Relaxed surfaces of ScVO4 (P-1)

Miller indices refer to the conventional cell with roughly a = 6.9 Å, b = 8.3 Å, c = 9.5 Å, alpha = 96.7°, beta = 106.6°, gamma = 101.6°. A slab's termination, or an adsorbate's site, needn't be the most stable one. Unless it was free, the lattice is the bulk crystal's, which may come from another functional.

A (01-1) slab with H2O added as an adsorbate (2 H, 49 O, 12 Sc and 12 V atoms), relaxed in r2SCAN with the first 21 atoms held:
75
Lattice="6.8683 0 0 -2.5514 11.0982 0 0 0 26.9131" pbc="T T F"
O 0.367 5.036 6.261
O 4.221 0.884 6.423
O 3.303 9.664 6.366
O 3.267 5.759 6.482
O 2.318 3.114 6.554
O 0.243 1.023 6.676
Sc 5.339 5.405 6.764
V 5.664 0.163 7.004
V 1.895 4.663 6.982
O -1.513 7.399 6.989
Sc 2.263 1.066 7.058
Sc 3.236 7.848 7.081
O 1.221 7.793 7.202
O -0.373 10.059 7.277
V -0.236 8.457 7.714
O 5.2 4.362 8.373
O 5.457 0.016 8.689
O 1.747 4.726 8.663
O 2.374 1.551 9.016
O 3.536 7.816 9.047
O -0.324 8.31 9.407
V 5.284 4.084 10.066
O 5.559 2.472 10.4
Sc 5.511 0.387 10.641
V 2.031 1.289 10.635
O 3.843 4.595 10.74
Sc 1.826 4.749 10.714
O -0.298 5.143 10.684
V 3.155 7.896 10.675
O 0.709 0.282 10.773
O 1.766 6.842 10.909
Sc -0.322 7.154 11.015
O 2.713 9.441 11.043
O 3.466 0.582 11.378
O 1.668 2.816 11.413
O 4.582 7.389 11.562
O 5.672 0.416 12.893
O 1.711 5.052 12.96
O -0.058 7.293 13.061
O -1.851 9.497 13.345
Sc 3.713 0.716 13.441
O 1.621 0.995 13.507
Sc 1.538 3.114 13.628
O 2.691 7.587 13.649
O 3.669 2.7 13.734
O -0.475 3.232 13.662
V 1.378 6.565 13.778
Sc 4.757 7.435 13.772
V -2.303 11.022 13.757
O 4.69 5.379 13.974
V 4.963 3.771 14.361
O 1.138 10.768 15.173
O 1.05 6.301 15.399
O 4.229 11.039 15.409
O 1.594 3.248 15.647
O 4.911 7.811 15.712
O 5.05 3.562 16.036
V 1.159 10.497 16.839
O 1.264 8.886 17.16
V 1.454 3.192 17.32
Sc 1.203 6.722 17.364
V 4.687 7.65 17.392
Sc -2.44 11.075 17.367
O 2.219 0.107 17.572
O 4.936 0.37 17.588
O 3.223 6.823 17.694
H 2.509 1.086 17.805
O 0.157 2.061 17.752
Sc 4.972 2.72 17.845
O 2.9 2.468 17.944
O 1.202 4.734 17.902
O -0.749 6.916 18.002
O 4.507 9.242 18.031
O 5.203 4.018 19.149
H 5.551 4.914 19.174

A (01-1) slab with H2O added as an adsorbate (2 H, 49 O, 12 Sc and 12 V atoms), relaxed in r2SCAN with the first 21 atoms held:
75
Lattice="6.8683 0 0 -2.5514 11.0982 0 0 0 26.9131" pbc="T T F"
O 0.367 5.036 6.261
O 4.221 0.884 6.423
O 3.303 9.664 6.366
O 3.267 5.759 6.482
O 2.318 3.114 6.554
O 0.243 1.023 6.676
Sc 5.339 5.405 6.764
V 5.664 0.163 7.004
V 1.895 4.663 6.982
O -1.513 7.399 6.989
Sc 2.263 1.066 7.058
Sc 3.236 7.848 7.081
O 1.221 7.793 7.202
O -0.373 10.059 7.277
V -0.236 8.457 7.714
O 5.2 4.362 8.373
O 5.457 0.016 8.689
O 1.747 4.726 8.663
O 2.374 1.551 9.016
O 3.536 7.816 9.047
O -0.324 8.31 9.407
V 5.285 4.086 10.065
O 5.557 2.476 10.398
Sc 5.514 0.389 10.639
V 2.031 1.287 10.634
O 3.845 4.602 10.743
Sc 1.826 4.742 10.716
O -0.296 5.144 10.686
V 3.158 7.893 10.677
O 0.711 0.279 10.767
O 1.768 6.838 10.915
Sc -0.318 7.155 11.016
O 2.717 9.437 11.043
O 3.464 0.563 11.361
O 1.677 2.814 11.421
O 4.587 7.391 11.57
O 5.683 0.441 12.862
O 1.723 5.048 12.975
O -0.062 7.283 13.069
Sc 3.716 0.693 13.42
O -1.859 9.503 13.379
O 1.624 1.008 13.504
O -0.46 3.26 13.611
O 2.694 7.585 13.629
O 3.68 2.709 13.688
Sc 1.558 3.111 13.656
V 1.384 6.566 13.777
Sc 4.756 7.451 13.777
V -2.309 11.044 13.755
O 4.695 5.376 14.022
V 4.973 3.754 14.317
O 1.189 10.704 15.075
O 6.741 0.012 15.389
O 1.075 6.312 15.406
O 1.615 3.2 15.702
O 4.82 7.821 15.735
O 5.068 3.431 15.992
V 1.12 10.501 16.766
O 1.32 8.878 17.149
O -0.365 11.079 17.292
V 1.464 3.212 17.382
Sc 1.219 6.801 17.352
V 4.65 7.679 17.419
Sc -2.393 11.095 17.351
O 4.923 0.45 17.517
Sc 4.925 2.524 17.695
O 3.253 6.732 17.788
O 0.158 2.085 17.867
O 1.019 4.764 17.897
O -0.756 6.981 17.995
O 2.965 2.798 18.072
O 4.411 9.255 18.062
H -0.694 4.702 18.653
H 4.656 5.001 18.773
O 5.311 4.293 18.879

A (01-1) slab with NH3 added as an adsorbate (3 H, 1 N, 48 O, 12 Sc and 12 V atoms), relaxed in r2SCAN with the first 21 atoms held:
76
Lattice="6.8683 0 0 -2.5514 11.0982 0 0 0 26.9131" pbc="T T F"
O 0.367 5.036 6.261
O 4.221 0.884 6.423
O 3.303 9.664 6.366
O 3.267 5.759 6.482
O 2.318 3.114 6.554
O 0.243 1.023 6.676
Sc 5.339 5.405 6.764
V 5.664 0.163 7.004
V 1.895 4.663 6.982
O -1.513 7.399 6.989
Sc 2.263 1.066 7.058
Sc 3.236 7.848 7.081
O 1.221 7.793 7.202
O -0.373 10.059 7.277
V -0.236 8.457 7.714
O 5.2 4.362 8.373
O 5.457 0.016 8.689
O 1.747 4.726 8.663
O 2.374 1.551 9.016
O 3.536 7.816 9.047
O -0.324 8.31 9.407
V 5.286 4.085 10.065
O 5.562 2.474 10.398
Sc 5.516 0.386 10.633
V 2.028 1.288 10.633
O 3.845 4.594 10.745
Sc 1.826 4.737 10.726
O -0.295 5.142 10.688
V 3.158 7.89 10.676
O 0.711 0.276 10.764
O 1.77 6.835 10.92
Sc -0.316 7.154 11.022
O 2.719 9.435 11.05
O 3.466 0.559 11.35
O 1.68 2.808 11.432
O 4.582 7.382 11.571
O 5.683 0.465 12.849
O 1.731 5.023 12.975
O -0.065 7.264 13.07
O -1.871 9.512 13.319
Sc 3.717 0.696 13.392
O 1.628 1.014 13.491
O 3.695 2.711 13.729
Sc 1.573 3.108 13.69
O -0.445 3.268 13.665
O 2.694 7.547 13.702
V -2.307 11.046 13.726
V 1.37 6.531 13.804
Sc 4.759 7.461 13.774
O 4.704 5.376 14.078
V 4.985 3.758 14.363
O 1.133 10.62 14.987
O 1.02 6.214 15.4
O 4.186 11.082 15.361
O 4.946 7.953 15.69
O 1.648 3.044 15.766
O 5.084 3.426 16.048
V 1.074 10.4 16.671
O 1.274 8.796 17.051
V 4.651 7.628 17.334
Sc -2.406 10.966 17.325
O -0.391 10.989 17.258
O 4.9 0.344 17.421
V 1.506 3.076 17.444
Sc 1.186 6.689 17.422
O 3.269 6.656 17.503
Sc 4.936 2.343 17.62
O 0.131 1.968 17.935
O 1.097 4.622 17.908
O -0.814 6.888 17.95
O 4.333 9.164 18.12
O 3.04 2.689 18.157
H 2.305 8.166 19.436
N 1.594 7.452 19.587
H 0.777 7.886 20.003
H 1.971 6.769 20.235

A (01-1) slab with NH3 added as an adsorbate (3 H, 1 N, 48 O, 12 Sc and 12 V atoms), relaxed in r2SCAN with the first 21 atoms held:
76
Lattice="6.8683 0 0 -2.5514 11.0982 0 0 0 26.9131" pbc="T T F"
O 0.367 5.036 6.261
O 4.221 0.884 6.423
O 3.303 9.664 6.366
O 3.267 5.759 6.482
O 2.318 3.114 6.554
O 0.243 1.023 6.676
Sc 5.339 5.405 6.764
V 5.664 0.163 7.004
V 1.895 4.663 6.982
O -1.513 7.399 6.989
Sc 2.263 1.066 7.058
Sc 3.236 7.848 7.081
O 1.221 7.793 7.202
O -0.373 10.059 7.277
V -0.236 8.457 7.714
O 5.2 4.362 8.373
O 5.457 0.016 8.689
O 1.747 4.726 8.663
O 2.374 1.551 9.016
O 3.536 7.816 9.047
O -0.324 8.31 9.407
V 5.284 4.085 10.065
O 5.559 2.475 10.399
Sc 5.517 0.388 10.639
V 2.035 1.286 10.636
O 3.844 4.6 10.742
Sc 1.825 4.739 10.718
O -0.297 5.142 10.686
V 3.156 7.893 10.676
O 0.715 0.277 10.768
O 1.766 6.837 10.916
Sc -0.322 7.153 11.014
O 2.715 9.437 11.044
O 3.469 0.565 11.363
O 1.681 2.812 11.425
O 4.583 7.392 11.57
O 5.689 0.444 12.857
O 1.721 5.043 12.971
O -0.063 7.287 13.062
Sc 3.725 0.692 13.425
O -1.86 9.503 13.38
O 1.633 1.005 13.502
O 2.691 7.577 13.644
O 3.695 2.704 13.725
Sc 1.57 3.108 13.667
O -0.45 3.251 13.655
V 1.377 6.56 13.772
Sc 4.754 7.454 13.776
V -2.304 11.046 13.75
O 4.704 5.378 14.001
V 4.983 3.766 14.344
O 1.192 10.687 15.069
O 6.737 0.018 15.382
O 1.045 6.294 15.394
O 1.636 3.17 15.706
O 4.825 7.813 15.739
O 5.075 3.51 16.034
V 1.11 10.492 16.762
O 1.269 8.868 17.156
Sc 1.175 6.777 17.339
Sc -2.397 11.086 17.344
O -0.37 11.089 17.278
V 1.486 3.187 17.388
V 4.629 7.665 17.42
O 4.921 0.437 17.515
Sc 4.944 2.517 17.693
O 3.201 6.78 17.768
O 0.161 2.064 17.878
O 1.095 4.743 17.889
O -0.797 6.907 18.009
O 2.976 2.744 18.092
O 4.434 9.246 18.07
H 5.605 5.057 18.661
N 5.26 4.23 19.166
H 4.372 4.504 19.574
H 5.923 4.083 19.92

A (01-1) slab (48 O, 12 Sc and 12 V atoms), relaxed in r2SCAN with the first 21 atoms held:
72
Lattice="6.8683 0 0 -2.5514 11.0982 0 0 0 26.9131" pbc="T T F"
O 0.367 5.036 6.261
O 4.221 0.884 6.423
O 3.303 9.664 6.366
O 3.267 5.759 6.482
O 2.318 3.114 6.554
O 0.243 1.023 6.676
Sc 5.339 5.405 6.764
V 5.664 0.163 7.004
V 1.895 4.663 6.982
O -1.513 7.399 6.989
Sc 2.263 1.066 7.058
Sc 3.236 7.848 7.081
O 1.221 7.793 7.202
O -0.373 10.059 7.277
V -0.236 8.457 7.714
O 5.2 4.362 8.373
O 5.457 0.016 8.689
O 1.747 4.726 8.663
O 2.374 1.551 9.016
O 3.536 7.816 9.047
O -0.324 8.31 9.407
V 5.286 4.084 10.065
O 5.564 2.473 10.397
Sc 5.524 0.386 10.635
V 2.037 1.287 10.635
O 3.845 4.594 10.744
Sc 1.826 4.735 10.722
O -0.295 5.139 10.688
V 3.157 7.889 10.677
O 0.72 0.274 10.767
O 1.768 6.833 10.918
Sc -0.32 7.152 11.015
O 2.719 9.434 11.047
O 3.474 0.56 11.352
O 1.687 2.808 11.433
O 4.584 7.386 11.568
O 5.696 0.453 12.848
O 1.726 5.032 12.982
O -0.063 7.279 13.062
Sc 3.731 0.687 13.401
O -1.857 9.504 13.368
O 1.643 1.008 13.495
O 2.692 7.567 13.647
O 3.706 2.701 13.726
Sc 1.585 3.105 13.69
O -0.434 3.249 13.665
V -2.296 11.048 13.739
V 1.375 6.554 13.779
Sc 4.756 7.455 13.781
O 4.714 5.367 14.017
V 4.994 3.757 14.348
O 1.185 10.631 15.01
O 6.747 0.022 15.37
O 1.039 6.291 15.398
O 4.823 7.828 15.726
O 1.662 3.111 15.751
O 5.084 3.475 16.04
V 1.097 10.483 16.703
O 1.234 8.881 17.139
O 2.193 0.049 17.217
Sc -2.374 11.091 17.335
O 4.926 0.443 17.43
V 1.515 3.176 17.432
Sc 1.149 6.775 17.355
V 4.617 7.678 17.411
Sc 4.943 2.437 17.649
O 3.17 6.818 17.74
O 0.145 2.08 17.936
O 1.094 4.727 17.856
O -0.809 6.956 17.991
O 4.427 9.275 18.051
O 3.043 2.804 18.151
